Relaxed crystal structures

La2Cu2O5 (Pna21), relaxed in r2SCAN+U:
{"group": "Pna2_1", "cell": {"a": 11.15, "b": 3.815, "c": 12.888}, "sites": [["La", "4a", 0.2055, 0.2209, 0], ["La", "4a", 0.0451, 0.225, 0.3248], ["Cu", "4a", 0.987, 0.6726, 0.1122], ["Cu", "4a", 0.2641, 0.6698, 0.2118], ["O", "4a", 0.181, 0.7348, 0.3458], ["O", "4a", 0.3258, 0.7216, 0.0666], ["O", "4a", 0.1252, 0.4048, 0.1623], ["O", "4a", 0.4257, 0.7697, 0.2568], ["O", "4a", 0.43, 0.2285, 0.4779]]}

La8Cu7O19 (C2/c), relaxed in r2SCAN+U:
{"group": "C2/c", "cell": {"a": 13.82, "b": 3.767, "c": 34.609, "beta": 99.37}, "sites": [["La", "8f", 0.1818, 0.5207, 0.2884], ["La", "8f", 0.9365, 0.527, 0.3176], ["La", "8f", 0.3005, 0.5421, 0.3933], ["La", "8f", 0.0522, 0.4934, 0.4229], ["Cu", "4e", 0, 1.0236, 0.25], ["Cu", "8f", 0.1202, 1.0201, 0.358], ["Cu", "8f", 0.2341, 0.9953, 0.4692], ["Cu", "8f", 0.4126, 0.3772, 0.4772], ["O", "4e", 0, 0.5239, 0.25], ["O", "8f", 0.1203, 0.5209, 0.358], ["O", "8f", 0.0621, 1.0215, 0.3036], ["O", "8f", 0.1784, 1.0068, 0.4138], ["O", "8f", 0.1623, 1.0346, 0.2305], ["O", "8f", 0.2788, 1.0371, 0.3358], ["O", "8f", 0.9544, 1.052, 0.3719], ["O", "8f", 0.2639, 0.4941, 0.4726], ["O", "8f", 0.3871, 1.0622, 0.4321], ["O", "8f", 0.5486, 0.4729, 0.4697]]}

La2Cu2O5 (P-1), relaxed in r2SCAN+U:
{"group": "P-1", "cell": {"a": 7.181, "b": 3.756, "c": 13.988, "alpha": 90.74, "beta": 105.73, "gamma": 74.83}, "sites": [["La", "2i", 0.2372, 0.3751, 0.9634], ["La", "2i", 0.536, 0.2609, 0.2294], ["La", "2i", 0.0559, 0.4565, 0.3037], ["Cu", "2i", 0.1528, 0.9265, 0.1385], ["Cu", "2i", 0.4484, 0.7679, 0.4217], ["Cu", "2i", 0.8116, 0.968, 0.4423], ["O", "1a", 0, 0, 0], ["O", "2i", 0.1537, 0.4266, 0.1383], ["O", "2i", 0.304, 0.8452, 0.2806], ["O", "2i", 0.4581, 0.7792, 0.0834], ["O", "2i", 0.8323, 0.1147, 0.1758], ["O", "2i", 0.5122, 0.2348, 0.4305], ["O", "2i", 0.7325, 0.6854, 0.3279], ["O", "2i", 0.0785, 0.9292, 0.4231]]}

La8Cu7O19 (P-1), relaxed in r2SCAN+U:
{"group": "P-1", "cell": {"a": 7.162, "b": 3.766, "c": 17.306, "alpha": 90.62, "beta": 99.2, "gamma": 74.76}, "sites": [["La", "2i", 0.3637, 0.3196, 0.0768], ["La", "2i", 0.873, 0.5727, 0.1351], ["La", "2i", 0.6008, 0.2309, 0.2867], ["La", "2i", 0.1041, 0.4339, 0.3458], ["Cu", "1a", 0, 0, 0], ["Cu", "2i", 0.2403, 0.8861, 0.216], ["Cu", "2i", 0.4679, 0.7587, 0.4386], ["Cu", "2i", 0.8251, 0.9623, 0.4545], ["O", "1c", 0, 0.5, 0], ["O", "2i", 0.2406, 0.3866, 0.2159], ["O", "2i", 0.1239, 0.9413, 0.1072], ["O", "2i", 0.3567, 0.8202, 0.3276], ["O", "2i", 0.3247, 0.8336, 0.9611], ["O", "2i", 0.5574, 0.7382, 0.1714], ["O", "2i", 0.9088, 0.0828, 0.2439], ["O", "2i", 0.5277, 0.2277, 0.4451], ["O", "2i", 0.7739, 0.6679, 0.3644], ["O", "2i", 0.0974, 0.9208, 0.4395]]}

La2Cu2O5 (Pnma), relaxed in r2SCAN+U:
{"group": "Pnma", "cell": {"a": 6.678, "b": 11.29, "c": 7.731}, "sites": [["La", "8d", 0.2529, 0.0149, 0.1238], ["Cu", "4c", 0.5577, 0.25, 0.1643], ["Cu", "4c", 0.6077, 0.25, 0.5909], ["O", "8d", 0.5915, 0.0889, 0.1168], ["O", "8d", 0.5751, 0.0916, 0.6348], ["O", "4c", 0.2484, 0.25, 0.1291]]}

La2Cu2O5 (Pnma), relaxed in r2SCAN+U:
{"group": "Pbnm", "cell": {"a": 11.111, "b": 10.788, "c": 7.731}, "sites": [["La", "4c", 0.277, 0.4606, 0.25], ["La", "4c", 0.2578, 0.4641, 0.75], ["La", "4c", 0.0217, 0.2493, 0.25], ["La", "4c", 0.0437, 0.2412, 0.75], ["Cu", "4a", 0, 0, 0], ["Cu", "4b", 0, 0.5, 0], ["Cu", "8d", 0.2769, 0.2084, 0.0052], ["O", "4c", 0.007, 0.0258, 0.25], ["O", "4c", 0.9653, 0.5095, 0.25], ["O", "4c", 0.2492, 0.1844, 0.25], ["O", "4c", 0.2882, 0.2357, 0.75], ["O", "8d", 0.1279, 0.3795, 0.0283], ["O", "8d", 0.1535, 0.0887, 0.9646], ["O", "8d", 0.4058, 0.3197, 0.0362]]}

La2Cu2O5 (Pnma), relaxed in r2SCAN+U:
{"group": "Pnma", "cell": {"a": 5.331, "b": 16.753, "c": 5.347}, "sites": [["La", "8d", 0.5053, 0.1124, 0.0045], ["Cu", "4a", 0, 0, 0], ["Cu", "4c", 0.9637, 0.25, 0.9588], ["O", "8d", 0.2152, 0.9963, 0.2845], ["O", "8d", 0.0074, 0.1405, 0.0215], ["O", "4c", 0.5805, 0.25, 0.9268]]}
